Relaxed point defects in ScBiO3 (R3c)

Each is one defect in a periodic cell, named by the atoms that it adds and removes. Nearby atoms may have rearranged, and its site needn't be the most stable one. Unless it was free, the lattice is the bulk crystal's, which may come from another functional.

Sc in place of one O atom (Bi12O35Sc13, charge +3), loosely relaxed in r2SCAN:
60
Lattice="5.756 -6.6464 -4.8081 -2.878 8.308 -4.8081 5.756 6.6464 4.8081" pbc="T T T"
Sc 2.855 1.705 -9.507
O 3.11 3.293 -7.961
Sc 1.313 3.024 -7.08
Bi 3.255 0.981 -6.177
O 4.551 4.78 -5.884
O 5.372 1.598 -5.804
O 2.237 6.456 -5.788
O 4.487 -0.894 -5.678
Sc 5.736 3.424 -4.935
Sc 2.724 8.159 -4.893
Bi 2.722 4.621 -4.238
Bi 8.559 5.004 -4.085
Bi 5.878 0.197 -4.031
O 4.168 2.829 -3.456
O 3.175 9.98 -3.487
O 7.095 -1.791 -3.414
O 6.885 2.239 -3.415
O 6.204 4.885 -3.397
O 4.17 7.535 -3.438
O -1.708 7.062 -3.293
O 7.137 7.906 -3.287
O 1.357 7.966 -3.301
O 3.308 -0.25 -3.246
O 1.008 2.079 -3.151
O 0.553 4.764 -3.164
O 3.84 -3.212 -2.989
Sc 8.673 1.677 -2.472
Sc 5.742 6.675 -2.463
Sc 5.972 -3.063 -2.439
Sc 2.885 1.565 -2.381
Sc 0.156 6.573 -2.404
Bi 5.734 3.353 -1.818
Bi 2.879 8.398 -1.769
Bi 8.782 -1.549 -1.708
Bi 2.807 -1.744 -1.574
Bi 0.102 3.104 -1.487
O 7.293 0.473 -1.19
O 5.784 8.465 -1.054
O 10.159 1.228 -0.969
O 4.673 5.673 -0.963
O 7.391 6.047 -0.954
O 1.809 10.455 -0.979
O 4.369 1.284 -0.908
O 8 3.126 -0.897
O 2.406 3.252 -0.915
O 1.593 6.446 -0.869
O 4.478 11.228 -0.909
O 2.421 13.192 -0.891
O 1.709 0.635 -0.796
Sc 2.92 5.084 -0.064
Sc 8.64 4.812 0.127
Sc 5.592 9.982 0.3
Bi 8.095 1.462 0.49
Bi 2.941 1.732 0.712
Bi 5.854 6.551 0.714
O 3.482 6.593 1.423
O 3.982 3.919 1.458
O 7.028 4.644 1.498
O 4.129 9.717 1.599
Sc 5.715 3.371 2.408

Sc in place of one O atom (Bi12O35Sc13, charge +5), loosely relaxed in r2SCAN:
60
Lattice="5.756 -6.6464 -4.8081 -2.878 8.308 -4.8081 5.756 6.6464 4.8081" pbc="T T T"
O 3.393 3.27 -8.169
O 3.974 0.49 -8.097
Sc 3.091 4.968 -7.042
Bi 2.982 1.698 -6.525
O 5.219 1.546 -5.762
O 1.691 4.02 -5.733
O 4.576 4.648 -5.731
O 4.725 -1.309 -5.541
Sc 5.959 3.231 -4.914
Sc 0.98 5.724 -4.863
Bi 5.751 -0.056 -3.956
Bi 3.663 4.947 -3.746
O 1.291 7.465 -3.622
O 3.14 -0.144 -3.465
O 4.112 7.211 -3.513
O 0.991 2.037 -3.373
O 6.853 2.165 -3.362
O 4.244 2.865 -3.412
O 5.886 4.863 -3.415
O 7.037 8.057 -3.429
O 3.248 9.765 -3.442
O 7.112 -1.926 -3.273
O 0.457 4.799 -3.17
Sc 2.84 1.688 -2.55
Sc 8.663 1.716 -2.513
Sc 5.873 6.722 -2.5
Sc -0.032 6.61 -2.214
Bi 8.725 -1.537 -1.758
Bi 2.174 -1.29 -1.842
Bi 2.933 8.18 -1.845
Bi 0.007 3.225 -1.666
Bi 5.793 3.21 -1.686
O 5.176 -1.67 -1.286
O 2.818 13.276 -1.172
O 4.543 5.466 -1.103
O 7.344 6.336 -1.133
O 7.505 0.483 -1.04
O 1.638 0.656 -1.025
O 10.118 1.242 -0.999
O 4.4 1.322 -1.047
O 2.353 3.201 -0.974
O 8.172 3.202 -1.019
O 5.128 8.11 -0.997
O 1.994 10.451 -0.94
O 1.517 6.377 -0.791
O 4.759 11.428 -0.719
Sc 5.677 -0.043 -0.177
Sc 8.522 5.069 -0.223
Sc 2.822 4.991 -0.068
Sc 11.432 0.07 0.016
Sc 5.781 9.742 -0.009
Bi 8.511 1.553 0.566
Bi 2.872 1.721 0.605
Bi 5.606 6.55 0.588
Bi 3.097 11.609 0.674
O 7.071 4.43 1.237
O 3.946 3.79 1.405
O 3.441 6.543 1.394
O 4.161 9.674 1.388
Sc 5.666 3.227 2.267

Sc in place of one O atom (Bi12O35Sc13, charge -1), loosely relaxed in r2SCAN:
60
Lattice="5.756 -6.6464 -4.8081 -2.878 8.308 -4.8081 5.756 6.6464 4.8081" pbc="T T T"
O 3.193 3.421 -8.316
Sc 1.501 2.92 -7.257
O 4.52 4.766 -5.955
O 5.213 1.607 -5.748
O 4.716 -1.143 -5.504
Bi 2.952 1.617 -5.334
Sc 5.715 3.451 -4.886
Sc -2.824 8.249 -4.754
Sc 2.919 -1.735 -4.691
Bi 2.564 4.687 -4.282
Bi 8.634 5.04 -4.041
Bi 5.782 0.192 -3.949
O -1.644 6.817 -3.584
O 7.134 -1.802 -3.5
O 7.069 7.886 -3.503
O 3.17 9.97 -3.508
O 7.073 2.363 -3.445
O 6.078 4.917 -3.37
O 4.147 7.53 -3.414
O 1.283 7.914 -3.3
O 4.542 2.498 -3.24
O 3.286 -0.374 -3.102
O 0.878 1.952 -3.082
O 0.528 4.699 -3.053
O 3.883 -3.243 -3.025
Sc 5.973 -3.011 -2.506
Sc 8.719 1.681 -2.465
Sc 2.886 1.555 -2.377
Sc 5.77 6.725 -2.43
Sc 2.817 11.62 -2.377
Sc -0.083 6.576 -2.319
Bi 5.871 3.343 -1.795
Bi 8.77 -1.53 -1.744
Bi 2.771 8.35 -1.74
O 5.242 -1.337 -1.56
Bi 3.029 -1.839 -1.501
Bi 0.034 3.093 -1.417
O 7.288 0.587 -1.174
O 5.935 8.565 -1.14
O 1.647 10.363 -1.144
O 10.176 1.12 -1.03
O 4.603 5.781 -0.953
O 2.348 13.14 -0.962
O 2.364 3.235 -0.931
O 8.19 3.17 -0.893
O 7.282 6.03 -0.879
O 1.578 6.535 -0.888
O 1.817 0.525 -0.796
O 4.358 1.356 -0.816
O 4.324 11.117 -0.836
Sc 5.599 -0.092 -0.074
Sc 2.869 5.111 -0.133
Sc 5.615 9.953 0.294
Bi 8.113 1.528 0.533
Bi 2.872 1.733 0.734
Bi 5.853 6.36 0.813
O 4.011 3.985 1.411
O 3.416 6.598 1.397
O 7.042 4.505 1.485
O 4.144 9.762 1.622

Sc in place of one O atom (Bi12O35Sc13, charge +2, atomic moments summing to 0.8 μB), loosely relaxed in r2SCAN:
60
Lattice="5.756 -6.6464 -4.8081 -2.878 8.308 -4.8081 5.756 6.6464 4.8081" pbc="T T T"
Sc 2.856 1.718 -9.51
O 3.121 3.382 -8.143
O 3.945 0.428 -7.952
Sc 1.351 2.987 -7.134
Bi 3.194 1.155 -5.983
O 4.552 4.756 -5.916
O 5.412 1.59 -5.808
O 2.259 6.461 -5.791
O 4.767 -1.249 -5.582
Sc 5.742 3.423 -4.924
Sc 2.716 8.17 -4.882
Sc 2.948 -1.791 -4.707
Bi 2.699 4.631 -4.258
Bi 8.554 5.027 -4.06
Bi 5.869 0.134 -4.046
O 4.167 2.818 -3.468
O 3.133 9.979 -3.489
O 7.117 -1.77 -3.396
O 6.892 2.258 -3.405
O 6.194 4.905 -3.396
O 4.12 7.524 -3.409
O 7.024 7.952 -3.424
O 1.314 7.933 -3.311
O 3.337 -0.28 -3.21
O 1.039 2.081 -3.193
O 0.539 4.79 -3.235
O 3.848 -3.188 -3.001
Sc 5.967 -3.058 -2.468
Sc 8.668 1.673 -2.469
Sc 5.73 6.705 -2.465
Sc 2.881 1.568 -2.372
Sc 0.076 6.547 -2.372
Bi 5.744 3.347 -1.821
Bi 2.818 8.368 -1.762
Bi 8.778 -1.546 -1.695
Bi 2.818 -1.762 -1.575
Bi 0.049 3.131 -1.48
O 7.296 0.482 -1.171
O 5.795 8.474 -1.096
O 10.157 1.242 -0.991
O 4.684 5.675 -0.952
O 7.393 6.085 -0.955
O 1.79 10.475 -0.972
O 4.38 1.296 -0.91
O 2.424 3.243 -0.905
O 8.007 3.167 -0.914
O 1.629 6.449 -0.888
O 4.449 11.218 -0.901
O 2.441 13.194 -0.883
O 1.753 0.566 -0.801
Sc 2.934 5.078 -0.06
Sc 5.591 9.966 0.277
Bi 8.074 1.52 0.508
Bi 2.92 1.724 0.712
Bi 5.876 6.525 0.73
O 3.481 6.592 1.43
O 3.984 3.93 1.475
O 7.037 4.63 1.487
O 4.14 9.713 1.606
Sc 5.716 3.362 2.424

Sc in place of one O atom (Bi12O35Sc13, charge +4, atomic moments summing to 0.8 μB), loosely relaxed in r2SCAN:
60
Lattice="5.756 -6.6464 -4.8081 -2.878 8.308 -4.8081 5.756 6.6464 4.8081" pbc="T T T"
O 3.921 0.469 -8.062
O 3.397 3.248 -8.111
Sc 3.104 4.972 -7.035
Bi 2.968 1.706 -6.486
O 5.205 1.511 -5.758
O 1.625 4.077 -5.807
O 4.553 4.62 -5.698
O 4.756 -1.357 -5.558
Sc 0.919 5.823 -4.976
Sc 5.926 3.202 -4.897
Sc 8.54 8.388 -4.748
Bi 5.756 -0.096 -3.961
Bi 3.615 4.947 -3.719
O 1.247 7.497 -3.644
O 3.233 -0.13 -3.509
O 4.087 7.169 -3.493
O 1.045 2.041 -3.429
O 6.856 2.144 -3.36
O 4.255 2.861 -3.402
O 5.905 4.86 -3.411
O 6.999 8.117 -3.392
O 3.272 9.725 -3.392
O 7.124 -1.964 -3.307
O 0.413 4.82 -3.266
Sc 2.88 1.686 -2.526
Sc 8.672 1.706 -2.511
Sc 5.863 6.727 -2.496
Sc -0.036 6.592 -2.242
Bi 2.023 -1.211 -1.949
Bi 2.939 8.172 -1.793
Bi 8.773 -1.568 -1.736
Bi 0.036 3.219 -1.709
Bi 5.824 3.242 -1.685
O 5.259 -1.653 -1.256
O 8.216 3.235 -1.113
O 4.558 5.473 -1.115
O 7.346 6.331 -1.126
O 7.525 0.536 -0.994
O 4.417 1.326 -1.021
O 10.149 1.284 -0.978
O 2.416 3.237 -0.999
O 5.139 8.135 -1.004
O 2.587 13.208 -1.044
O 1.63 0.766 -0.919
O 1.96 10.376 -0.939
O 1.527 6.35 -0.822
O 4.641 11.42 -0.792
Sc 8.543 5.057 -0.235
Sc 5.708 -0.028 -0.146
Sc 2.852 4.991 -0.057
Sc 5.771 9.8 -0.035
Bi 8.52 1.639 0.575
Bi 2.89 1.724 0.624
Bi 5.646 6.589 0.606
Bi 3.044 11.596 0.672
O 7.137 4.2 1.133
O 3.995 3.818 1.438
O 3.475 6.531 1.424
O 4.188 9.622 1.367
Sc 5.71 3.19 2.305

Sc in place of one O atom (Bi12O35Sc13, charge -2, atomic moments summing to 0.8 μB), loosely relaxed in r2SCAN:
60
Lattice="5.756 -6.6464 -4.8081 -2.878 8.308 -4.8081 5.756 6.6464 4.8081" pbc="T T T"
Sc 2.912 1.6 -9.544
O 3.195 3.406 -8.313
Sc 1.503 2.964 -7.182
O 4.905 4.827 -6.291
O 5.242 1.624 -5.749
O 4.69 -1.103 -5.456
Bi 2.993 1.548 -5.418
Sc 5.694 3.488 -4.917
Sc 2.893 -1.722 -4.652
Bi 2.556 4.443 -4.477
Bi 8.647 5.011 -4.01
Bi 5.765 0.21 -3.935
O -1.659 6.836 -3.575
O 7.116 -1.732 -3.522
O 4.163 7.543 -3.458
O 7.071 7.921 -3.471
O 3.176 9.987 -3.501
O 7.064 2.422 -3.443
O 6.05 4.935 -3.405
O 1.287 7.902 -3.304
O 4.526 2.501 -3.216
O 3.925 -3.241 -3.012
O 3.346 -0.371 -3.049
O 0.828 1.907 -3.046
O 0.397 4.698 -2.942
Sc 6.051 -3.028 -2.515
Sc 8.688 1.686 -2.472
Sc 2.866 1.552 -2.38
Sc 5.76 6.735 -2.442
Sc -0.085 6.564 -2.317
Sc 2.842 11.612 -2.349
Bi 5.869 3.367 -1.803
Bi 8.814 -1.498 -1.749
Bi 2.786 8.33 -1.735
Bi 3.041 -1.871 -1.477
O 5.291 -1.446 -1.433
Bi -0.006 3.122 -1.401
O 7.228 0.659 -1.19
O 5.895 8.547 -1.143
O 1.703 10.319 -1.124
O 10.12 1.068 -1.025
O 4.529 5.806 -1.024
O 2.342 3.232 -0.903
O 8.218 3.187 -0.864
O 7.193 5.932 -0.868
O 1.548 6.558 -0.895
O 2.335 13.107 -0.913
O 1.813 0.513 -0.77
O 4.338 1.35 -0.816
O 4.336 11.11 -0.802
Sc 2.83 5.132 -0.16
Sc 5.6 -0.07 -0.064
Sc 5.617 9.911 0.324
Bi 8.139 1.51 0.52
Bi 2.851 1.718 0.734
Bi 5.735 6.304 0.805
O 3.378 6.694 1.284
O 4.137 4.147 1.375
O 7.104 4.521 1.587
O 4.122 9.756 1.65

Bi in place of one O atom (Bi13O35Sc12, charge +1), loosely relaxed in r2SCAN:
60
Lattice="5.756 -6.6464 -4.8081 -2.878 8.308 -4.8081 5.756 6.6464 4.8081" pbc="T T T"
Sc 2.909 1.688 -9.579
Bi 3.144 0.901 -6.351
Bi 1.36 3.205 -6.418
O 4.431 4.598 -5.966
O 5.334 1.55 -5.774
O 2.355 6.458 -5.787
O 4.642 -1.119 -5.726
Sc 5.655 3.363 -4.911
Bi 5.734 0.112 -4.078
Bi 2.773 4.811 -4.124
Bi 8.424 5.089 -4.116
O 6.335 -4.638 -3.933
O 7.138 -1.734 -3.407
O 3.225 -0.147 -3.379
O 4.081 2.899 -3.416
O 6.057 4.825 -3.405
O -1.526 7.264 -3.437
O 7.277 7.59 -3.382
O 3.277 9.937 -3.432
O 4.061 -2.872 -3.335
O 6.754 2.156 -3.336
O 0.602 4.883 -3.301
O 4.18 7.47 -3.347
O 1.447 7.928 -3.298
O 0.857 2.108 -3.017
Sc 6.005 -3.045 -2.589
Sc 2.81 1.605 -2.419
Sc 8.563 1.661 -2.43
Sc 0.166 6.593 -2.405
Sc 5.769 6.587 -2.437
Bi 2.915 8.362 -1.752
Bi 2.831 -1.686 -1.659
Bi 8.8 -1.587 -1.697
Bi 5.672 3.287 -1.75
O 7.442 0.387 -1.083
Bi 0.073 3.075 -1.141
O 2.422 13.295 -1.072
O 4.449 1.282 -1.005
O 10.173 1.273 -0.968
O 7.253 5.962 -0.955
O 1.872 0.409 -0.924
O 7.964 3.067 -0.858
O 2.431 3.216 -0.907
O 4.611 5.677 -0.936
O 1.622 6.453 -0.865
O 1.704 10.533 -0.942
O 5.665 8.315 -0.775
O 4.313 11.296 -0.784
Sc 5.693 -0.091 -0.087
Sc 8.661 4.803 0.045
Sc 2.919 5.078 -0.042
Sc 5.393 10.054 0.536
Bi 8.335 1.489 0.625
Bi 2.901 1.68 0.697
Bi 5.832 6.56 0.768
O 3.972 3.854 1.43
O 7.111 4.541 1.505
O 3.505 6.571 1.493
O 3.794 9.841 1.596
Sc 5.736 3.341 2.401

Bi in place of one O atom (Bi13O35Sc12, charge +3), loosely relaxed in r2SCAN:
60
Lattice="5.756 -6.6464 -4.8081 -2.878 8.308 -4.8081 5.756 6.6464 4.8081" pbc="T T T"
O 3.422 3.234 -8.372
Bi 3.02 1.622 -6.633
O 4.234 4.383 -6.047
O 2.341 6.468 -6.001
O 4.73 -1.235 -5.771
O 5.269 1.516 -5.822
Bi 2.184 4.516 -5.024
Sc 5.6 3.352 -4.872
Sc 2.875 8.155 -4.848
Bi 5.753 0.059 -4.153
Bi 8.488 5.055 -4.171
O 3.931 -2.929 -3.453
O 7.096 -1.818 -3.419
O 3.33 -0.187 -3.402
O 6.852 2.153 -3.352
O 1.126 2.298 -3.436
O 4.174 2.832 -3.364
O 0.37 4.851 -3.432
O -1.775 7.131 -3.385
O 1.34 7.873 -3.391
O 7.113 7.977 -3.399
O 3.271 9.846 -3.412
O 5.745 4.948 -3.331
O 3.987 7.155 -3.217
Sc 5.88 -3.218 -2.859
Bi 3.548 5.002 -2.701
Sc 2.836 1.602 -2.468
Sc 0.031 6.604 -2.468
Sc 8.636 1.587 -2.386
Sc 5.911 6.792 -2.303
Bi 2.824 -1.623 -1.804
Bi 0.023 3.354 -1.687
Bi 2.776 8.376 -1.716
Bi 8.665 -1.706 -1.603
Bi 5.841 3.004 -1.603
O 1.787 0.411 -1.054
O 4.5 1.179 -1.021
O 1.66 6.32 -0.958
O 7.497 6.403 -1.006
O 2.303 13.212 -0.998
O 7.547 0.407 -0.931
O 10.186 1.401 -0.931
O 8.037 3.128 -0.92
O 2.464 3.176 -0.919
O 5.21 8.161 -0.891
O 1.612 10.553 -0.92
O 4.251 11.25 -0.896
O 4.88 5.465 -0.697
Sc 8.658 4.951 -0.105
Sc 2.959 5.005 0.131
Sc 5.357 9.862 0.104
Bi 2.909 1.605 0.663
Bi 8.602 1.653 0.721
Bi 5.867 6.611 0.825
O 7.012 4.62 1.409
O 3.854 3.702 1.519
O 3.536 6.44 1.623
O 4.059 9.673 1.576
Sc 5.691 3.3 2.334
Sc 5.737 6.707 4.692

Bi in place of one O atom (Bi13O35Sc12, charge +5), loosely relaxed in r2SCAN:
60
Lattice="5.756 -6.6464 -4.8081 -2.878 8.308 -4.8081 5.756 6.6464 4.8081" pbc="T T T"
Sc 2.863 1.708 -9.537
O 4.027 0.454 -8.116
O 3.103 3.454 -8.139
Bi 1.349 3.159 -6.942
Bi 3.27 0.898 -6.143
O 5.396 1.566 -5.806
O 4.499 -0.919 -5.746
O 4.309 4.649 -5.707
O 2.229 6.359 -5.617
Sc 5.731 3.372 -4.914
Bi 5.895 0.179 -4.06
Bi 8.519 5.006 -4.101
Bi 3.142 5.133 -3.9
O 3.266 9.841 -3.456
O 7.173 -1.729 -3.365
O 3.246 -0.143 -3.353
O 6.872 2.188 -3.447
O 4.184 2.932 -3.376
O 6.154 4.879 -3.416
O 4.026 7.163 -3.418
O 1.314 7.983 -3.322
O 0.982 2.087 -3.233
O 0.603 4.724 -3.201
O 7.126 7.95 -3.207
O 3.962 -2.936 -3.098
Sc 8.643 1.686 -2.526
Sc 0.14 6.564 -2.464
Sc 6.014 -2.927 -2.43
Sc 2.873 1.621 -2.433
Sc 5.777 6.619 -2.376
Bi 5.714 3.337 -1.766
Bi 8.931 -1.443 -1.71
Bi 2.829 8.364 -1.717
Bi 2.733 -1.672 -1.618
Bi 0.214 3.234 -1.542
O 7.269 0.461 -1.162
O 9.977 1.006 -0.959
O 4.699 5.466 -1
O 7.387 6.016 -1.007
O 1.808 10.446 -0.982
O 4.331 1.315 -0.909
O 8.097 3.12 -0.932
O 2.366 3.276 -0.94
O 1.604 6.377 -0.92
O 5.438 8.22 -0.91
O 4.523 11.254 -0.93
O 2.481 13.21 -0.948
O 1.675 0.655 -0.846
Sc 5.565 -0.083 -0.089
Sc 2.945 5.051 -0.037
Sc 8.68 4.807 0.121
Sc 5.481 9.931 0.304
Bi 8.212 1.5 0.41
Bi 2.892 1.701 0.711
Bi 5.849 6.558 0.721
O 3.543 6.593 1.394
O 4 3.879 1.459
O 7.08 4.557 1.479
O 4.025 9.768 1.548
Sc 5.746 3.301 2.367

Bi in place of one O atom (Bi13O35Sc12, charge -1), loosely relaxed in r2SCAN:
60
Lattice="5.756 -6.6464 -4.8081 -2.878 8.308 -4.8081 5.756 6.6464 4.8081" pbc="T T T"
Bi 3.121 0.877 -6.397
Bi 1.648 3.209 -6.143
O 4.593 4.711 -5.997
O 2.465 6.575 -5.891
O 5.384 1.554 -5.815
O 4.727 -1.167 -5.728
Sc 5.682 3.373 -4.91
Sc -2.826 8.353 -4.768
Bi 2.828 4.936 -4.164
Bi 5.796 0.083 -4.129
Bi 8.436 5.159 -4.108
O 6.43 -4.664 -4.026
O -1.485 7.217 -3.56
O 4.116 -2.866 -3.547
O 7.144 -1.771 -3.421
O 3.324 -0.142 -3.362
O 6.791 2.188 -3.373
O 4.087 2.968 -3.419
O 6.068 4.881 -3.37
O 1.413 7.841 -3.43
O 3.265 9.962 -3.431
O 0.625 4.783 -3.326
O 4.144 7.465 -3.291
O 7.302 7.567 -3.339
O 0.758 1.954 -3.016
Sc 5.947 -3.158 -2.648
Sc 2.784 1.638 -2.485
Sc 0.162 6.538 -2.49
Sc 8.523 1.701 -2.382
Sc 5.717 6.633 -2.34
Bi 8.706 -1.62 -1.683
Bi 5.625 3.335 -1.736
Bi 2.858 8.347 -1.732
Bi 2.911 -1.635 -1.642
Bi -0.029 3.139 -1.241
O 4.448 1.284 -1.059
O 1.908 0.352 -0.994
O 7.523 0.464 -0.98
O 2.447 3.177 -0.967
O 4.604 5.41 -0.997
O 2.427 13.303 -1.04
O 10.142 1.316 -0.895
O 1.652 6.386 -0.949
O 1.7 10.613 -0.908
O 7.956 3.138 -0.819
O 7.161 6.112 -0.831
O 4.308 11.246 -0.758
O 4.967 8.058 -0.593
Sc 5.748 -0.007 -0.082
Sc 2.889 5 -0.063
Sc 8.639 4.889 0.042
Sc 5.328 9.914 0.441
Bi 2.921 1.645 0.648
Bi 8.458 1.676 0.741
Bi 5.623 6.563 0.856
O 3.987 3.884 1.446
O 3.397 6.613 1.465
O 7.222 4.476 1.577
O 3.902 9.885 1.807
Sc 5.753 3.349 2.421

Bi in place of one O atom (Bi13O35Sc12, charge -3), loosely relaxed in r2SCAN:
60
Lattice="5.756 -6.6464 -4.8081 -2.878 8.308 -4.8081 5.756 6.6464 4.8081" pbc="T T T"
Bi 3.139 0.956 -6.181
Bi 1.592 3.527 -6.111
O 4.739 4.719 -6.139
O 4.401 -0.89 -5.957
Bi 0.374 6.289 -5.834
O 5.337 1.582 -5.735
Sc 5.6 3.43 -4.858
Sc -2.794 8.32 -4.763
O 4.52 -2.697 -3.96
Bi 5.64 0.066 -4.035
Bi 8.484 5.007 -4.03
O 6.352 -4.66 -3.933
O 3.29 0.206 -3.778
Bi 2.378 4.971 -3.759
O 7.322 -1.725 -3.413
O 6.12 4.859 -3.398
O -1.624 7.302 -3.385
O 7.04 7.861 -3.446
O 6.704 1.99 -3.295
O 4.17 2.935 -3.287
O 3.952 7.249 -3.277
O 1.334 8.151 -3.253
O 3.449 9.875 -3.278
O 0.793 1.893 -3.036
O 0.291 4.616 -3.01
Sc 6.056 -2.986 -2.618
Sc 0.098 6.619 -2.474
Sc 2.775 1.614 -2.398
Sc 8.508 1.588 -2.381
Sc 5.711 6.652 -2.429
Sc 3.032 11.663 -2.348
Bi 8.866 -1.691 -1.691
Bi 5.661 3.306 -1.683
Bi 2.869 8.38 -1.65
O 5.396 -1.278 -1.542
O 10.197 1.25 -0.966
Bi -0.03 3.142 -1.032
O 4.672 5.398 -1.006
O 7.282 6.054 -1.049
O 1.593 6.343 -1.008
O 2.519 13.266 -1.017
O 1.952 0.464 -0.867
O 4.482 1.41 -0.913
O 8.136 3.098 -0.911
O 2.363 3.264 -0.945
O 7.565 0.442 -0.843
O 1.724 10.549 -0.849
O 5.178 8.009 -0.728
O 4.352 11.209 -0.673
Sc 2.913 5.075 -0.093
Sc 5.742 -0.011 -0.016
Sc 8.618 4.843 0.099
Sc 5.354 9.697 0.52
Bi 8.594 1.583 0.714
Bi 2.9 1.707 0.737
Bi 5.74 6.44 0.785
O 4.145 3.913 1.446
O 7.14 4.431 1.376
O 3.537 6.616 1.408
O 3.623 9.688 1.433

Bi in place of one O atom (Bi13O35Sc12, charge +2, atomic moments summing to 0.8 μB), loosely relaxed in r2SCAN:
60
Lattice="5.756 -6.6464 -4.8081 -2.878 8.308 -4.8081 5.756 6.6464 4.8081" pbc="T T T"
Sc 2.903 1.68 -9.553
Bi 1.3 3.218 -6.525
Bi 3.194 0.884 -6.272
O 4.411 4.58 -5.962
O 4.483 -0.964 -5.784
O 5.349 1.561 -5.766
O 2.319 6.452 -5.787
Sc 5.67 3.381 -4.915
Bi 5.767 0.147 -4.06
Bi 2.762 4.796 -4.147
Bi 8.457 5.062 -4.118
O 6.315 -4.64 -3.907
O 7.16 -1.724 -3.392
O 3.192 -0.138 -3.369
O 6.757 2.132 -3.354
O 4.084 2.901 -3.417
O 6.105 4.823 -3.408
O -1.577 7.234 -3.364
O 4.187 7.469 -3.37
O 3.271 9.928 -3.446
O 4.038 -2.88 -3.311
O 0.606 4.882 -3.29
O 7.259 7.691 -3.332
O 1.442 7.933 -3.3
O 0.838 2.101 -2.968
Sc 6 -3.021 -2.578
Sc 5.783 6.592 -2.454
Sc 2.813 1.61 -2.399
Sc 8.579 1.651 -2.449
Sc 0.18 6.596 -2.41
Bi 2.929 8.376 -1.764
Bi 2.815 -1.659 -1.659
Bi 8.82 -1.591 -1.705
Bi 5.673 3.277 -1.75
O 7.424 0.369 -1.125
Bi 0.07 3.052 -1.12
O 4.439 1.293 -0.997
O 10.185 1.259 -0.981
O 7.323 5.993 -0.996
O 2.448 13.275 -1.05
O 1.864 0.413 -0.885
O 7.959 3.056 -0.878
O 2.399 3.21 -0.885
O 4.651 5.66 -0.939
O 1.734 10.513 -0.95
O 1.601 6.433 -0.849
O 5.683 8.341 -0.797
O 4.381 11.25 -0.823
Sc 5.673 -0.103 -0.098
Sc 2.929 5.074 -0.045
Sc 8.643 4.775 0.06
Bi 8.3 1.447 0.575
Sc 5.42 10.031 0.565
Bi 2.9 1.689 0.723
Bi 5.845 6.554 0.768
O 3.981 3.847 1.428
O 7.074 4.569 1.48
O 3.543 6.56 1.485
O 3.8 9.829 1.584
Sc 5.746 3.333 2.395

Bi in place of one O atom (Bi13O35Sc12, charge +4, atomic moments summing to 0.8 μB), loosely relaxed in r2SCAN:
60
Lattice="5.756 -6.6464 -4.8081 -2.878 8.308 -4.8081 5.756 6.6464 4.8081" pbc="T T T"
Sc 2.851 1.715 -9.519
O 3.093 3.458 -8.146
Bi 1.281 3.198 -6.924
Bi 3.242 0.926 -6.162
O 5.405 1.573 -5.806
O 4.507 -0.934 -5.748
O 4.409 4.73 -5.72
O 2.242 6.368 -5.628
Sc 5.75 3.374 -4.914
Bi 5.885 0.172 -4.059
Bi 8.558 5.026 -4.098
Bi 3.134 5.11 -3.949
O 6.872 2.185 -3.467
O 7.174 -1.743 -3.378
O 3.207 -0.114 -3.36
O 4.182 2.938 -3.381
O 6.164 4.871 -3.395
O 4.028 7.157 -3.426
O 3.223 9.838 -3.438
O -1.701 7.104 -3.321
O 1.309 7.961 -3.329
O 0.952 2.063 -3.187
O 0.599 4.711 -3.16
O 4.01 -2.84 -3.131
O 7.183 7.907 -3.15
Sc 8.636 1.679 -2.551
Sc 6.025 -2.952 -2.435
Sc 2.86 1.64 -2.425
Sc 0.135 6.555 -2.447
Sc 5.777 6.619 -2.371
Bi 5.732 3.353 -1.772
Bi 8.907 -1.445 -1.716
Bi 2.823 8.365 -1.725
Bi 2.752 -1.649 -1.636
Bi 0.175 3.227 -1.506
O 7.23 0.434 -1.25
O 9.992 1.006 -0.984
O 8.109 3.142 -0.983
O 4.699 5.446 -1.003
O 7.366 6.02 -0.98
O 1.825 10.444 -0.967
O 4.318 1.303 -0.908
O 2.345 3.261 -0.925
O 1.602 6.374 -0.907
O 5.428 8.199 -0.874
O 4.521 11.269 -0.883
O 2.476 13.21 -0.94
O 1.679 0.637 -0.83
Sc 5.574 -0.083 -0.098
Sc 2.942 5.042 -0.043
Sc 8.684 4.812 0.108
Sc 5.511 9.927 0.327
Bi 8.196 1.492 0.37
Bi 2.89 1.679 0.72
Bi 5.848 6.554 0.734
O 3.534 6.59 1.37
O 4.002 3.878 1.463
O 7.096 4.524 1.483
O 4.036 9.762 1.55
Sc 5.743 3.302 2.38
